Relaxed structures: F-43m CdS(110) on Cmcm Sr2Ta2O7(010)

3 cells of CdS(110) on 3 of Sr2Ta2O7(010), with [1-1-2] along [10-1]; the film is strained by −2.9% and −4.6% in the plane and +4.3% along its normal. The learned potential PET-MAD placed the film on the substrate, for up to three pairs of terminations. DFT then relaxed up to 6 Å on each side of the interface, with the rest of the substrate held and the rest of the film rigid, and the same atoms of each slab alone.

The interface (33 Cd, 84 O, 33 S, 24 Sr and 24 Ta atoms), relaxed in r2SCAN+rVV10:
198
Lattice="3.9549 5.6893 0 -7.9098 5.6893 0 0 0 64" pbc="T T F"
O -1.976 2.858 7.489
O 1.979 2.858 7.489
O -5.932 5.657 7.501
O -1.977 5.657 7.501
O 1.978 5.657 7.501
O -1.976 8.547 7.489
Sr -3.955 4.257 7.994
Sr 0 4.257 7.994
Sr -3.955 9.946 7.994
Ta -5.931 7.107 8.608
Ta -1.976 7.107 8.608
Ta 1.979 7.107 8.608
O 0 1.422 8.971
O -3.955 7.112 8.971
O 0 7.112 8.971
O -1.98 2.824 10.329
O -5.933 5.72 10.338
O -1.978 5.72 10.338
O 1.977 5.72 10.338
O -5.935 8.513 10.329
O -1.98 8.513 10.329
Sr 0.005 1.424 11.574
Ta -5.928 4.268 11.562
Ta -1.973 4.268 11.562
Ta 1.982 4.268 11.562
Sr -3.95 7.113 11.574
Sr 0.005 7.113 11.574
O -3.955 4.267 11.77
O 0 4.267 11.77
O -3.955 9.956 11.77
O -1.977 2.845 13.052
O 1.977 2.845 13.052
O -5.932 5.689 13.052
O -1.977 5.689 13.052
O 1.977 5.689 13.052
O -1.977 8.534 13.052
O 0 1.422 14.333
O -3.955 7.112 14.333
O 0 7.112 14.333
Ta -1.977 1.422 14.549
Sr -3.955 4.267 14.507
Sr 0 4.267 14.507
Ta -5.932 7.112 14.549
Ta -1.977 7.112 14.549
Sr -3.955 9.956 14.507
O -1.977 2.893 15.757
O 1.977 2.893 15.757
O -5.932 5.641 15.757
O -1.977 5.641 15.757
O 1.977 5.641 15.757
O -1.977 8.582 15.757
O -3.955 4.267 17.116
O 0 4.267 17.116
O -3.955 9.956 17.116
Ta -5.932 4.267 17.402
Ta -1.977 4.267 17.402
Ta 1.977 4.267 17.402
O -1.977 2.907 18.674
O 1.977 2.907 18.674
O -5.932 5.627 18.674
O -1.977 5.627 18.674
O 1.977 5.627 18.674
O -1.977 8.596 18.674
Sr 0 1.422 18.84
Sr -3.955 7.112 18.84
Sr 0 7.112 18.84
Sr -5.932 4.267 20.856
Sr -1.977 4.267 20.856
Sr 1.977 4.267 20.856
O 0 0.062 21.022
O 0 2.783 21.022
O -3.955 5.751 21.022
O 0 5.751 21.022
O -3.955 8.472 21.022
O 0 8.472 21.022
Ta 0 1.422 22.294
Ta -3.955 7.112 22.294
Ta 0 7.112 22.294
O -1.977 1.422 22.58
O -5.932 7.112 22.58
O -1.977 7.112 22.58
O 0 0.048 23.939
O 0 2.796 23.939
O -3.955 5.737 23.939
O 0 5.737 23.939
O -3.955 8.486 23.939
O 0 8.486 23.939
Ta -3.955 4.267 25.148
Ta 0 4.267 25.148
Ta -3.955 9.956 25.148
Sr -1.977 1.422 25.189
Sr -5.932 7.112 25.189
Sr -1.977 7.112 25.189
O -5.932 4.267 25.363
O -1.977 4.267 25.363
O 1.977 4.267 25.363
O 0 0 26.644
O -3.955 2.845 26.644
O 0 2.845 26.644
O -3.955 5.689 26.644
O 0 5.689 26.644
O -3.955 8.534 26.644
O -1.987 1.431 27.947
O -1.973 7.151 27.908
O -5.931 7.061 27.961
Sr -1.985 9.956 28.048
Ta -0.006 1.433 28.132
Sr 1.974 4.284 28.116
Ta -3.94 7.113 28.141
Ta -0.013 7.104 28.15
Sr -1.992 4.259 28.16
O -3.932 2.915 29.316
O -4.068 8.586 29.316
O -3.978 11.307 29.273
O -0.073 5.619 29.363
O -3.86 5.694 29.405
O 0.068 2.804 29.459
O -5.933 4.401 30.541
O 1.97 4.383 30.727
O -1.974 4.085 30.921
Ta -4.027 4.172 31.043
Ta -3.935 10.055 30.985
Ta 0.015 4.358 31.136
Sr -5.843 7.163 31.276
O -3.903 8.546 32.019
O -7.78 5.827 32.08
O -0.274 8.447 32.156
Sr -1.904 1.584 32.257
O -4.148 5.569 32.279
O -0.044 5.772 32.259
O 0.289 2.989 32.428
Sr -2.196 6.995 32.678
Cd 1.303 3.264 34.457
S -2.68 3.675 34.675
Cd -4.677 5.148 34.702
S 2.205 5.595 34.728
S -4.449 7.588 34.771
Cd 0.526 7.169 35.534
S -6.2 4.569 36.724
Cd -0.367 0.28 36.786
S 0.331 2.705 36.795
Cd -3.392 8.022 36.945
Cd -1.718 4.119 36.955
S -1.254 6.585 37.062
Cd 1.428 3.203 39.013
S -3.041 3.669 39.047
Cd -5.169 5.022 38.985
S 2.303 5.568 38.976
Cd 0.211 6.952 39.105
S -4.441 7.431 39.118
S 0.252 2.714 41.197
Cd -1.83 4.115 41.197
S -6.339 4.61 41.197
Cd 3.443 6.011 41.197
S -1.066 6.507 41.197
Cd -3.149 7.908 41.197
Cd 1.466 3.167 43.36
S -3.044 3.662 43.359
Cd -5.126 5.063 43.36
S 2.229 5.558 43.359
Cd 0.147 6.96 43.36
S -4.362 7.455 43.359
S 0.252 2.714 45.522
Cd -1.83 4.115 45.523
S -6.339 4.61 45.522
Cd 3.443 6.011 45.523
S -1.066 6.507 45.522
Cd -3.149 7.908 45.523
Cd 1.466 3.167 47.685
S -3.044 3.662 47.684
Cd -5.126 5.063 47.685
S 2.229 5.558 47.684
Cd 0.147 6.96 47.685
S -4.362 7.455 47.684
S 0.252 2.714 49.847
Cd -1.83 4.115 49.848
S -6.339 4.61 49.847
Cd 3.443 6.011 49.848
S -1.066 6.507 49.847
Cd -3.149 7.908 49.848
Cd 1.511 3.187 51.954
S -2.998 3.683 52.044
Cd -5.08 5.084 51.954
S 2.275 5.579 52.044
Cd 0.193 6.98 51.954
S -4.317 7.476 52.044
S 0.253 2.716 54.084
S -6.339 4.613 54.084
S -1.065 6.509 54.084
Cd -1.827 4.117 54.284
Cd 3.447 6.013 54.284
Cd -3.145 7.91 54.284
Cd 1.874 3.332 55.831
Cd -4.718 5.229 55.831
Cd 0.555 7.125 55.831
S -2.906 3.73 56.507
S 2.367 5.627 56.507
S -4.224 7.523 56.507

The strained slab of F-43m CdS(110) alone (33 Cd and 33 S atoms), relaxed in r2SCAN+rVV10:
66
Lattice="3.9549 5.6893 0 -7.9098 5.6893 0 0 0 35.84" pbc="T T F"
S -2.932 3.722 6.936
S 2.342 5.619 6.935
S -4.25 7.516 6.936
Cd 1.848 3.324 7.611
Cd -4.744 5.221 7.611
Cd 0.529 7.117 7.612
Cd -1.853 4.109 9.159
Cd 3.421 6.005 9.158
Cd -3.17 7.902 9.159
S 0.227 2.708 9.358
S -6.364 4.605 9.358
S -1.091 6.502 9.359
S -3.023 3.675 11.4
S 2.25 5.571 11.399
S -4.341 7.468 11.4
Cd 1.487 3.179 11.488
Cd -5.105 5.076 11.488
Cd 0.168 6.973 11.488
S 0.227 2.706 13.595
Cd -1.855 4.107 13.596
S -6.364 4.602 13.595
Cd 3.418 6.004 13.596
S -1.091 6.499 13.595
Cd -3.173 7.9 13.596
Cd 1.441 3.159 15.758
S -3.068 3.654 15.757
Cd -5.151 5.055 15.758
S 2.205 5.55 15.757
Cd 0.122 6.952 15.758
S -4.387 7.447 15.757
S 0.227 2.706 17.92
Cd -1.855 4.107 17.921
S -6.364 4.602 17.92
Cd 3.418 6.004 17.921
S -1.091 6.499 17.92
Cd -3.173 7.9 17.921
Cd 1.441 3.159 20.083
S -3.068 3.654 20.082
Cd -5.151 5.055 20.083
S 2.205 5.55 20.082
Cd 0.122 6.952 20.083
S -4.387 7.447 20.082
S 0.227 2.706 22.245
Cd -1.855 4.107 22.246
S -6.364 4.602 22.245
Cd 3.418 6.004 22.246
S -1.091 6.499 22.245
Cd -3.173 7.9 22.246
Cd 1.487 3.179 24.352
S -3.023 3.675 24.442
Cd -5.105 5.076 24.352
S 2.25 5.571 24.442
Cd 0.168 6.972 24.352
S -4.341 7.468 24.442
S 0.228 2.709 26.482
S -6.363 4.605 26.482
S -1.09 6.501 26.482
Cd -1.851 4.109 26.682
Cd 3.422 6.005 26.682
Cd -3.17 7.902 26.682
Cd 1.849 3.324 28.229
Cd -4.743 5.221 28.229
Cd 0.531 7.117 28.229
S -2.931 3.722 28.905
S 2.342 5.619 28.905
S -4.249 7.515 28.905
